Relaxed structures from a DFT study of these cases:
- an O vacancy with 2 N in place of 2 O beside it near the interface of amorphous HfO2 on amorphous InGaZn4O7
- an O vacancy near the interface of amorphous HfO2 on amorphous InGaZn4O7

They can include metastable forms and reference structures, such as a clean host or a free molecule. Learned potentials proposed many of the starting structures, and made any amorphous part.

A periodic cell (Ga11Hf40In11N2O154Zn44, charge +4, net moment 2 μB), relaxed in r2SCAN:
262
Lattice="11 0 0 0 11 0 0 0 26.5684" pbc="T T T"
O 4.309 8.569 0.191
O 2.918 6.381 0.588
O 10.893 7.133 0.56
In 1.444 2.493 0.932
O 9.645 9.504 0.896
O 6.649 8.964 1.018
Zn 7.285 7.121 1.132
Zn 0.109 10.756 1.116
O 6.127 5.565 1.325
O 1.122 4.457 1.432
O 1.814 9.901 1.421
Zn 5.836 1.803 1.523
Zn 2.79 8.275 1.49
O 5.111 10.99 1.622
In 7.909 10.474 1.652
O 10.792 1.528 2.044
Zn 4.337 5.897 1.969
Zn 10.083 7.854 2.203
Zn 3.246 10.972 2.191
O 7.702 1.395 2.365
O 2.576 1.774 2.512
O 5.279 3.286 2.586
O 8.831 4.052 2.637
Zn 5.463 9.027 2.648
Zn 6.86 4.335 2.697
Ga 9.224 2.296 2.809
O 8.345 7.182 2.797
O 4.149 7.681 2.88
Zn 1.359 5.062 3.212
O 3.329 5.307 3.581
O 0.009 6.386 3.639
O 6.991 9.868 3.644
Zn 0.901 1.714 3.745
In 3.661 3.136 3.794
O 10.187 9.058 3.913
O 3.934 10.408 4.007
In 8.983 5.596 4.108
Zn 5.716 0.149 4.386
O 1.623 3.408 4.425
O 9.859 1.74 4.534
O 2.097 8.199 4.528
Zn 8.146 8.567 4.494
O 7.063 4.71 4.641
Ga 3.526 6.899 4.597
Zn 10.042 10.809 4.738
Ga 0.316 7.819 4.756
O 4.975 1.922 5.015
O 1.176 0.141 5.06
Ga 2.645 9.873 5.133
Zn 6.357 3.18 5.472
O 8.21 7.046 5.674
O 4.988 7.19 5.678
O 9.974 4.78 5.841
Zn 0.952 4.523 5.908
Zn 9.464 2.903 6.138
Zn 6.472 5.963 6.079
O 8.836 10.178 6.14
O 2.309 5.902 6.247
O 5.917 10.688 6.416
Ga 1.089 1.183 6.621
O 0.018 7.734 6.561
Zn 5.311 8.817 6.634
Zn 4.59 1.186 6.753
O 7.692 2.184 6.781
O 3.212 9.253 6.819
Ga 7.62 0.279 6.945
O 0.378 2.822 6.929
O 5.283 4.28 6.853
O 2.772 0.902 7.312
In 9.417 6.35 7.284
Zn 3.632 5.06 7.422
Zn 10.171 9.343 7.377
Zn 1.9 7.432 7.516
O 0.026 0.101 7.693
O 7.606 5.285 7.921
O 6.315 8.12 8.25
Ga 2.574 10.235 8.333
In 6.451 3.436 8.434
O 5.103 1.778 8.565
Zn 0.635 3.72 8.705
O 10.644 5.387 8.728
O 3.416 6.652 8.797
O 9.422 8.155 8.807
O 1.387 8.867 8.805
O 7.604 10.933 8.791
O 2.6 3.888 8.867
Zn 3.245 2.104 9.256
Zn 4.553 8.108 9.261
Zn 5.721 0.163 9.43
Ga 0.185 0.707 9.424
In 6.628 6.257 9.466
O 4.144 9.986 9.458
O 1.994 0.529 9.734
In 7.714 9.011 9.73
O 10.728 2.402 9.816
O 5.363 4.694 9.963
O 7.383 2.755 10.259
Zn 8.367 1.077 10.358
In 3.355 5.259 10.393
Ga 10.065 5.742 10.398
In 10.961 8.746 10.363
O 9.998 10.719 10.416
O 5.983 7.842 10.74
O 8.236 6.028 10.876
O 6.641 0.221 11.236
O 3.897 1.637 11.231
O 0.151 6.911 11.294
In 3.232 10.609 11.31
Zn 8.08 4.107 11.425
Zn 5.822 2.061 11.463
O 8.672 8.786 11.599
Zn 10.775 2.497 11.733
O 10.05 4.328 11.666
O 1.473 9.59 11.768
O 2.22 4.382 11.918
O 3.641 6.71 12.111
Zn 9.255 10.474 12.334
Zn 2.618 2.539 12.362
Ga 5.162 7.716 12.375
N 9.093 1.482 12.529
Zn 2.083 7.963 12.547
Zn 8.286 7.18 12.609
O 4.549 9.45 12.575
Zn 0.074 5.46 12.944
O 0.966 1.627 13.044
O 6.859 4.085 13.043
Zn 6.238 10.577 13.018
N 6.052 2.999 13.162
Zn 2.824 5.329 13.485
O 6.416 7.093 13.624
O 1.307 6.745 13.824
O 10.293 9.781 13.848
Zn 1.059 10.707 13.787
O 4.873 0.646 14.005
O 9.512 6.372 14.014
Ga 9.284 2.51 14.103
O 2.978 2.997 14.265
O 10.741 3.897 14.306
O 2.236 9.208 14.344
O 7.352 9.681 14.312
Zn 10.709 7.917 14.4
Zn 6.309 5.291 14.484
Zn 4.01 10.025 14.551
Hf 4.782 2.412 14.912
Hf 1.111 2.562 15.198
O 3.263 5.841 15.245
O 10.084 1.374 15.352
O 8.374 3.437 15.392
Hf 9.033 10.365 15.404
O 4.541 8.437 15.542
O 1.658 0.678 15.572
Hf 6.758 8.082 15.608
Hf 9.506 5.129 15.742
Hf 2.467 7.671 15.708
O 5.321 4.29 15.84
O 7.616 5.949 15.814
O 8.718 8.446 16.139
O 0.52 7.544 16.19
O 7.806 0.722 16.341
O 5.068 1.593 16.642
O 10.592 10.016 16.617
O 2.181 3.492 16.656
O 10.705 3.466 16.921
Hf 3.545 4.915 17.028
O 6.271 9.527 17.032
O 5.776 6.969 17.114
Hf 9.023 2.17 17.166
O 2.696 9.293 17.235
Hf 1.401 10.789 17.375
O 9.771 6.106 17.537
Hf 6.647 5.232 17.558
O 3.144 6.802 17.637
Hf 6.189 0.471 17.728
Hf 10.273 8.183 17.665
O 8.217 3.94 17.917
Hf 4.606 8.501 17.851
O 2.199 1.338 18.279
O 10.474 1.298 18.309
O 5.017 4.46 18.433
Hf 1.025 2.873 18.524
O 4.731 10.379 18.729
O 7.891 1.078 18.835
O 8.692 8.994 18.821
O 0.254 9.723 18.873
O 2.528 4.299 19.009
O 7.468 6.24 19.082
O 5.443 1.816 19.413
Hf 9.234 5.231 19.372
O 0.489 7.264 19.376
Hf 9.52 10.826 19.684
O 5.556 7.995 19.75
O 0.093 4.504 19.95
Hf 4.278 3.448 20.088
Hf 1.726 5.843 20.194
Hf 7.643 8 20.278
Hf 4.41 0.175 20.494
O 0.838 2.135 20.499
O 8.672 3.668 20.503
Hf 1.143 8.95 20.532
O 2.471 10.507 20.502
Hf 7.223 2.131 20.724
O 2.751 7.641 20.719
O 9.064 6.614 20.937
O 9.091 1.268 21.07
O 5.923 3.746 21.144
O 3.468 1.856 21.2
O 8.661 9.614 21.188
O 0.023 10.586 21.179
O 6.317 0.391 21.317
O 3.428 5.002 21.26
Hf 10.29 2.883 21.548
Hf 4.674 7.633 21.619
Hf 1.676 0.864 21.896
O 4.555 9.68 21.943
O 10.998 8.19 22.144
O 1.167 5.946 22.215
O 6.714 8.31 22.173
O 5.767 6.124 22.492
O 7.376 2.516 22.789
Hf 9.919 6.335 22.778
O 1.446 3.213 22.885
O 10.084 4.293 22.941
Hf 9.854 10.056 22.85
O 10.843 1.248 22.97
O 1.789 9.776 23.036
Hf 6.294 10.234 22.954
Hf 6.339 4.283 23.138
Hf 2.708 4.645 23.12
O 3.579 7.36 23.337
Hf 1.583 7.758 23.472
O 8.084 5.588 23.559
O 8.146 10.88 23.613
O 4.438 3.605 23.685
O 8.92 8.145 23.675
O 2.34 1.079 23.873
Hf 7.01 7.253 24.086
O 5.591 0.679 24.258
Hf 0.479 2.4 24.611
O 10.97 6.825 24.56
O 5.859 8.924 24.601
Hf 7.626 1.561 24.744
O 10.751 9.752 24.736
Zn 9.091 4.164 24.794
O 2.35 5.776 24.752
Hf 3.985 1.975 24.967
O 9.47 2.121 25.025
O 7.165 3.633 25.053
O 5.568 6.05 25.121
Hf 1.836 10.437 25.05
O 2.136 8.431 25.301
Hf 3.894 7.153 25.456
O 2.324 3.019 25.643
O 10.912 4.173 25.569
Hf 9.827 8.197 25.704
O 3.6 0.104 25.878
O 8.08 7.248 25.904
O 0.775 0.907 26.097
O 7.202 0.361 26.343
Zn 5.92 4.429 26.34
Hf 5.437 10.185 26.258
O 5.125 2.619 26.425
Hf 1.026 5.654 26.377

A periodic cell (Ga11Hf40In11N2O154Zn44, charge +3, net moment 1 μB), relaxed in r2SCAN:
262
Lattice="11 0 0 0 11 0 0 0 26.5684" pbc="T T T"
O 4.308 8.566 0.188
O 2.917 6.38 0.59
O 10.89 7.131 0.555
In 1.44 2.491 0.934
O 9.644 9.503 0.89
O 6.645 8.963 1.023
Zn 7.286 7.121 1.131
Zn 0.109 10.754 1.12
O 6.127 5.566 1.319
O 1.118 4.457 1.43
O 1.819 9.903 1.411
Zn 5.832 1.803 1.526
Zn 2.796 8.277 1.5
O 5.11 10.992 1.615
In 7.909 10.471 1.655
O 10.79 1.528 2.042
Zn 4.341 5.9 1.976
Zn 10.078 7.854 2.202
Zn 3.247 10.974 2.195
O 7.704 1.397 2.356
O 2.576 1.776 2.512
O 5.27 3.297 2.568
O 8.829 4.054 2.639
Zn 6.856 4.338 2.699
Zn 5.466 9.024 2.663
Ga 9.223 2.298 2.814
O 8.342 7.185 2.79
O 4.148 7.682 2.885
Zn 1.357 5.069 3.21
O 3.329 5.311 3.578
O 0.007 6.398 3.626
O 6.991 9.874 3.645
Zn 0.899 1.719 3.749
In 3.663 3.143 3.796
O 10.181 9.071 3.907
O 3.938 10.414 4.007
In 8.977 5.607 4.111
Zn 5.721 0.148 4.404
O 1.622 3.417 4.419
O 9.862 1.747 4.535
O 2.093 8.212 4.516
Zn 8.151 8.596 4.526
O 7.056 4.719 4.635
Ga 3.514 6.894 4.621
Ga 0.312 7.831 4.748
Zn 10.041 10.814 4.766
O 4.982 1.929 5
O 1.169 0.145 5.053
Ga 2.645 9.882 5.135
Zn 6.372 3.181 5.48
O 8.212 7.052 5.665
O 4.996 7.206 5.673
O 9.976 4.795 5.836
Zn 0.956 4.537 5.908
Zn 9.468 2.918 6.148
Zn 6.469 5.969 6.089
O 8.825 10.166 6.149
O 2.327 5.921 6.219
O 5.926 10.704 6.427
O 0.015 7.735 6.549
Ga 1.077 1.196 6.618
Zn 5.322 8.826 6.649
Zn 4.583 1.204 6.742
O 7.697 2.193 6.763
O 5.261 4.285 6.825
O 3.216 9.249 6.81
O 0.386 2.847 6.923
Ga 7.635 0.292 6.977
O 2.763 0.889 7.274
In 9.408 6.367 7.292
Zn 3.63 5.081 7.441
Zn 10.196 9.348 7.405
Zn 1.901 7.455 7.498
O 10.97 0.15 7.667
O 7.581 5.314 7.897
O 6.329 8.152 8.261
Ga 2.576 10.24 8.326
In 6.402 3.472 8.437
O 5.064 1.8 8.544
Zn 0.626 3.721 8.722
O 10.627 5.385 8.726
O 1.333 8.905 8.745
O 3.374 6.696 8.79
O 9.407 8.144 8.804
O 7.611 10.986 8.825
O 2.594 3.915 8.859
Zn 3.213 2.119 9.258
Zn 4.574 8.107 9.262
Zn 5.705 0.183 9.395
Ga 0.16 0.704 9.419
O 4.134 9.983 9.443
In 6.674 6.282 9.491
O 1.988 0.526 9.705
O 10.784 2.403 9.847
In 7.741 9.069 9.755
O 5.316 4.774 9.902
O 7.295 2.816 10.239
In 3.327 5.299 10.391
Ga 10.071 5.723 10.412
In 10.983 8.735 10.367
O 10.028 10.655 10.389
Zn 8.271 1.139 10.557
O 5.994 7.861 10.745
O 8.248 6.003 10.903
O 6.517 0.221 11.218
O 3.867 1.667 11.213
O 0.169 6.903 11.285
In 3.251 10.631 11.304
Zn 5.784 2.091 11.463
Zn 8.13 4.038 11.471
O 8.661 8.819 11.634
O 10.086 4.308 11.662
Zn 10.732 2.402 11.781
O 1.513 9.579 11.754
O 2.216 4.413 11.926
O 3.66 6.714 12.12
Zn 9.339 10.537 12.331
N 9.019 1.509 12.447
Zn 2.614 2.569 12.362
Ga 5.176 7.729 12.377
Zn 8.307 7.187 12.605
Zn 2.113 7.972 12.565
O 4.543 9.451 12.588
Zn 0.117 5.422 12.939
O 6.82 4.114 13.033
Zn 6.258 10.587 13.015
O 1.053 1.611 13.085
N 6.01 3.034 13.156
Zn 2.853 5.33 13.497
O 6.416 7.104 13.635
O 1.326 6.743 13.828
Zn 1.077 10.71 13.788
O 10.323 9.752 13.856
O 4.87 0.651 14.005
Ga 9.211 2.426 14.033
O 9.524 6.357 14.002
O 2.999 3.041 14.279
O 10.755 3.9 14.311
O 7.329 9.679 14.336
Zn 10.723 7.893 14.382
O 2.244 9.21 14.358
Zn 6.297 5.302 14.481
Zn 4.022 10.024 14.548
Hf 4.786 2.414 14.909
Hf 1.106 2.553 15.164
O 10.07 1.36 15.328
O 3.284 5.851 15.256
O 8.383 3.407 15.365
Hf 9.042 10.355 15.378
O 1.655 0.677 15.603
Hf 6.765 8.077 15.61
O 4.537 8.445 15.567
Hf 9.512 5.092 15.707
Hf 2.468 7.673 15.714
O 7.62 5.935 15.805
O 5.328 4.292 15.854
O 8.721 8.436 16.135
O 0.525 7.55 16.193
O 7.808 0.701 16.34
O 5.082 1.593 16.644
O 10.576 10.017 16.63
O 2.17 3.486 16.66
O 10.698 3.452 16.919
Hf 3.543 4.904 17.027
O 6.278 9.513 17.049
Hf 9.028 2.156 17.138
O 5.776 6.958 17.116
O 2.687 9.282 17.256
Hf 1.394 10.785 17.384
Hf 6.646 5.216 17.537
O 9.778 6.086 17.518
Hf 10.263 8.172 17.648
Hf 6.195 0.459 17.721
O 3.139 6.786 17.655
Hf 4.604 8.492 17.848
O 8.21 3.918 17.908
O 2.202 1.327 18.297
O 10.475 1.287 18.308
O 5.017 4.454 18.436
Hf 1.027 2.864 18.507
O 4.732 10.369 18.732
O 7.89 1.06 18.837
O 8.684 8.981 18.822
O 0.241 9.708 18.877
O 2.529 4.284 19.015
O 7.474 6.227 19.072
Hf 9.236 5.217 19.344
O 5.443 1.809 19.415
O 0.49 7.252 19.376
Hf 9.515 10.815 19.673
O 5.559 7.978 19.754
O 0.093 4.497 19.947
Hf 4.279 3.441 20.082
Hf 1.728 5.836 20.183
Hf 7.644 7.982 20.271
Hf 4.41 0.168 20.491
O 0.839 2.131 20.502
O 8.672 3.657 20.492
Hf 1.14 8.941 20.526
O 2.471 10.498 20.505
Hf 7.225 2.122 20.715
O 2.749 7.636 20.724
O 9.068 6.597 20.929
O 9.09 1.255 21.069
O 5.924 3.736 21.144
O 3.469 1.849 21.202
O 8.66 9.602 21.187
O 0.024 10.58 21.178
O 6.315 0.387 21.321
O 3.438 5.005 21.256
Hf 10.286 2.876 21.537
Hf 4.674 7.622 21.615
Hf 1.675 0.86 21.889
O 4.557 9.669 21.94
O 10.998 8.185 22.141
O 1.169 5.942 22.211
O 6.715 8.3 22.173
O 5.771 6.115 22.494
O 7.384 2.509 22.786
Hf 9.922 6.326 22.767
Hf 9.852 10.051 22.841
O 1.46 3.216 22.893
O 10.088 4.285 22.935
O 10.845 1.249 22.966
O 1.792 9.769 23.04
Hf 6.296 10.224 22.95
Hf 6.344 4.273 23.133
Hf 2.717 4.65 23.115
O 3.58 7.347 23.338
Hf 1.584 7.753 23.467
O 8.088 5.581 23.558
O 8.146 10.874 23.61
O 4.442 3.6 23.684
O 8.921 8.136 23.67
O 2.336 1.073 23.873
Hf 7.01 7.245 24.082
O 5.593 0.673 24.253
Hf 0.485 2.397 24.606
O 10.971 6.82 24.555
O 5.863 8.918 24.6
Hf 7.628 1.554 24.741
O 10.748 9.749 24.732
Zn 9.095 4.157 24.787
O 2.352 5.767 24.755
Hf 3.985 1.968 24.962
O 9.472 2.117 25.021
O 7.168 3.627 25.051
O 5.568 6.047 25.123
Hf 1.834 10.431 25.052
O 2.134 8.424 25.299
Hf 3.892 7.147 25.458
O 2.328 3.009 25.649
O 10.914 4.17 25.566
Hf 9.826 8.193 25.698
O 3.602 0.097 25.87
O 8.079 7.248 25.901
O 0.774 0.903 26.095
O 7.207 0.351 26.338
Zn 5.92 4.423 26.339
Hf 5.439 10.18 26.259
O 5.13 2.61 26.417
Hf 1.025 5.653 26.377

A periodic cell (Ga11Hf40In11N2O154Zn44, charge +1, net moment 1 μB), relaxed in r2SCAN:
262
Lattice="11 0 0 0 11 0 0 0 26.5684" pbc="T T T"
O 4.339 8.548 0.16
O 10.93 7.063 0.495
O 2.942 6.415 0.633
O 9.695 9.424 0.815
In 1.4 2.454 0.857
O 6.694 8.886 0.948
Zn 7.3 7.039 1.044
Zn 0.13 10.716 1.02
O 6.14 5.47 1.3
Zn 5.877 1.719 1.422
Zn 2.804 8.281 1.441
O 1.264 4.429 1.451
O 1.808 9.876 1.5
O 5.131 10.917 1.501
In 7.956 10.405 1.556
O 10.81 1.482 2.019
Zn 4.389 5.952 1.976
Zn 10.143 7.856 2.13
Zn 3.28 10.992 2.106
O 7.75 1.337 2.269
O 2.559 1.767 2.475
Zn 5.465 9.078 2.55
O 5.34 3.116 2.609
O 8.849 4.007 2.615
Zn 6.86 4.242 2.67
O 8.403 7.16 2.726
Ga 9.245 2.243 2.769
O 4.15 7.729 2.893
Zn 1.438 5.104 3.198
O 3.417 5.33 3.612
O 0.095 6.469 3.601
O 7.024 9.876 3.578
Zn 0.923 1.717 3.739
In 3.675 3.105 3.756
O 10.192 9.119 3.889
O 3.989 10.521 3.945
In 9.008 5.591 4.028
Zn 5.781 0.203 4.374
O 1.643 3.435 4.389
Zn 8.181 8.571 4.398
O 9.876 1.746 4.515
O 7.058 4.689 4.599
Ga 3.499 6.969 4.616
Ga 0.355 7.916 4.732
O 2.144 8.342 4.684
Zn 10.072 10.826 4.833
O 4.929 1.99 5.139
Ga 2.741 10.036 5.148
O 1.247 0.268 5.204
Zn 6.297 3.254 5.599
O 8.138 7.049 5.603
O 4.945 7.32 5.697
O 9.993 4.846 5.765
Zn 1.013 4.57 5.865
Zn 6.4 6.065 5.862
Zn 9.509 2.955 6.092
O 2.345 5.959 6.216
O 8.974 10.182 6.286
O 6.104 10.759 6.327
O 10.955 7.787 6.507
Zn 5.415 8.928 6.653
Zn 4.589 1.018 6.81
Ga 1.088 1.302 6.777
O 7.793 2.248 6.83
O 3.547 9.862 6.819
O 0.374 2.967 6.924
Ga 7.745 0.316 7.035
O 5.527 4.567 7.009
In 9.394 6.405 7.189
Zn 3.763 5.265 7.422
O 2.747 1.222 7.606
Zn 10.399 9.397 7.576
Zn 1.57 7.172 7.722
O 10.916 0.331 7.824
O 6.35 8.114 8.237
O 7.955 5.194 8.259
O 5.266 1.937 8.478
In 6.778 3.422 8.503
Ga 2.666 10.411 8.451
O 0.015 5.83 8.575
O 1.384 8.998 8.569
Zn 0.616 3.977 8.654
O 2.601 4.165 8.742
O 3.346 6.866 8.794
O 9.423 8.01 8.837
O 7.564 10.959 8.841
Zn 3.385 2.439 9.097
Zn 4.573 8.279 9.269
In 6.661 6.286 9.468
Zn 5.84 0.439 9.559
Ga 0.086 0.923 9.579
In 7.818 9.077 9.646
O 4.198 10.162 9.573
O 1.819 0.284 9.949
O 10.916 2.67 9.866
O 5.181 4.877 10.016
Ga 10.113 6.483 10.123
In 3.122 5.486 10.369
O 7.301 3.183 10.62
In 0.766 9.32 10.582
O 10.156 10.669 10.559
O 5.883 7.834 10.703
O 8.298 6.396 10.864
O 3.78 2.183 10.981
O 0.324 7.418 11.168
O 10.335 4.955 11.339
Zn 5.281 3.546 11.39
O 5.904 0.359 11.505
In 3.717 0.039 11.582
Zn 0.282 3.332 11.625
Zn 8.496 4.41 11.582
O 8.064 9.265 11.713
O 2.041 4.503 11.886
Zn 6.949 1.894 12.161
O 3.698 6.563 12.164
O 1.944 9.931 12.215
Zn 9.276 10.804 12.248
Zn 2.623 2.579 12.45
Ga 5.258 7.481 12.368
Zn 8.277 7.494 12.535
Zn 6.486 9.998 12.717
Zn 0.247 6.02 12.755
Zn 2.745 8.297 12.789
O 4.587 9.182 12.849
O 0.757 2.049 12.991
N 8.414 1.259 13.249
N 5.745 3.192 13.248
O 6.485 6.778 13.527
O 3.647 0.772 13.601
O 8.551 4.28 13.598
Zn 2.773 5.305 13.572
O 9.704 7.029 13.722
Zn 1.204 0.027 13.783
O 1.627 7.193 13.801
O 10.275 10.043 13.781
Zn 6.635 4.786 13.953
O 2.865 3.27 14.292
Zn 0.141 8.384 14.294
O 7.158 9.301 14.357
Ga 8.44 2.667 14.544
O 0.155 4.772 14.455
Hf 4.615 2.349 14.724
Zn 4.033 10.135 14.813
Hf 0.856 2.899 14.971
O 1.993 9.548 15.114
Hf 8.88 9.887 15.289
O 3.109 5.745 15.382
Hf 9.635 5.803 15.369
O 1.098 0.961 15.521
O 7.501 5.608 15.64
Hf 6.62 7.598 15.589
O 4.403 8.308 15.614
O 9.922 2.689 15.703
O 5.1 0.65 15.858
Hf 2.379 7.563 15.897
O 0.338 7.149 16.046
O 8.648 7.907 16.019
O 7.398 2.946 16.104
O 4.886 3.806 16.128
O 8.079 0.374 16.279
O 10.504 9.561 16.425
O 1.665 3.493 16.758
O 5.606 6.549 17.009
O 6.38 9.115 17.041
Hf 1.276 10.551 17.023
Hf 3.299 4.708 17.106
Hf 6.513 4.673 17.322
Hf 6.21 0.073 17.409
Hf 8.855 2.113 17.43
O 9.685 5.839 17.465
O 2.588 8.996 17.52
Hf 10.257 7.859 17.685
O 3.038 6.597 17.764
Hf 4.56 8.182 17.877
O 10.499 0.891 18.026
O 2.218 0.959 18.074
Hf 0.998 2.435 18.492
O 10.155 3.365 18.477
O 4.84 4.433 18.51
O 7.636 3.411 18.593
O 4.81 10.143 18.593
O 7.764 0.699 18.722
O 8.698 8.739 18.708
O 0.196 9.533 18.735
O 7.439 6.007 18.865
O 2.312 4.04 19.139
O 5.31 1.695 19.192
O 0.524 7.078 19.272
Hf 9.069 4.923 19.364
Hf 9.503 10.6 19.535
O 5.488 7.682 19.69
Hf 4.223 3.32 20.059
Hf 7.592 7.747 20.116
Hf 4.405 0.055 20.307
Hf 1.677 5.692 20.271
Hf 1.165 8.841 20.363
O 2.464 10.382 20.417
Hf 7.215 2.049 20.459
O 0.831 2.071 20.482
O 9.127 1.284 20.689
O 10.844 4.781 20.697
O 2.698 7.525 20.748
O 8.938 6.504 20.886
O 8.492 3.76 20.976
O 3.437 1.682 21.12
O 5.866 3.499 21.114
O 8.549 9.497 21.056
O 10.966 10.422 21.09
O 6.251 0.375 21.214
O 3.549 5.04 21.186
Hf 10.234 2.796 21.53
Hf 4.668 7.405 21.567
Hf 1.683 0.715 21.823
O 4.595 9.512 21.76
O 0.019 7.985 21.992
O 6.685 8.121 22.071
O 1.349 5.866 22.347
O 5.809 5.923 22.528
Hf 10.089 5.976 22.534
O 7.462 2.236 22.713
Hf 9.803 9.739 22.724
O 10.91 1.268 22.848
Hf 6.306 10.103 22.776
O 1.779 3.254 22.942
O 1.772 9.703 22.937
Hf 6.599 4.06 22.973
Hf 3.013 4.683 23.142
O 10.304 3.961 23.204
O 3.598 7.202 23.318
Hf 1.586 7.693 23.392
O 8.233 5.425 23.468
O 8.181 10.695 23.501
O 8.936 8.013 23.574
O 4.654 3.493 23.666
O 2.366 0.989 23.779
Hf 7.058 7.083 23.967
O 5.622 0.49 24.195
Hf 0.561 2.451 24.464
O -0.001 6.678 24.455
O 5.902 8.789 24.495
Hf 7.743 1.401 24.619
O 10.768 9.607 24.613
Hf 4.033 1.887 24.873
Zn 9.153 4.044 24.917
O 2.487 5.633 24.858
O 9.548 1.982 24.989
O 7.241 3.502 24.982
Hf 1.831 10.391 24.956
O 5.608 6.035 25.174
O 2.166 8.378 25.226
Hf 3.932 7.114 25.442
O 2.391 2.877 25.618
Hf 9.864 8.043 25.579
O 3.617 0.004 25.782
O 10.966 4.034 25.75
O 8.128 7.099 25.825
O 0.796 0.826 26.02
Hf 5.485 10.109 26.102
Zn 5.933 4.351 26.223
O 7.248 0.257 26.26
O 5.153 2.539 26.36
Hf 1.099 5.591 26.378
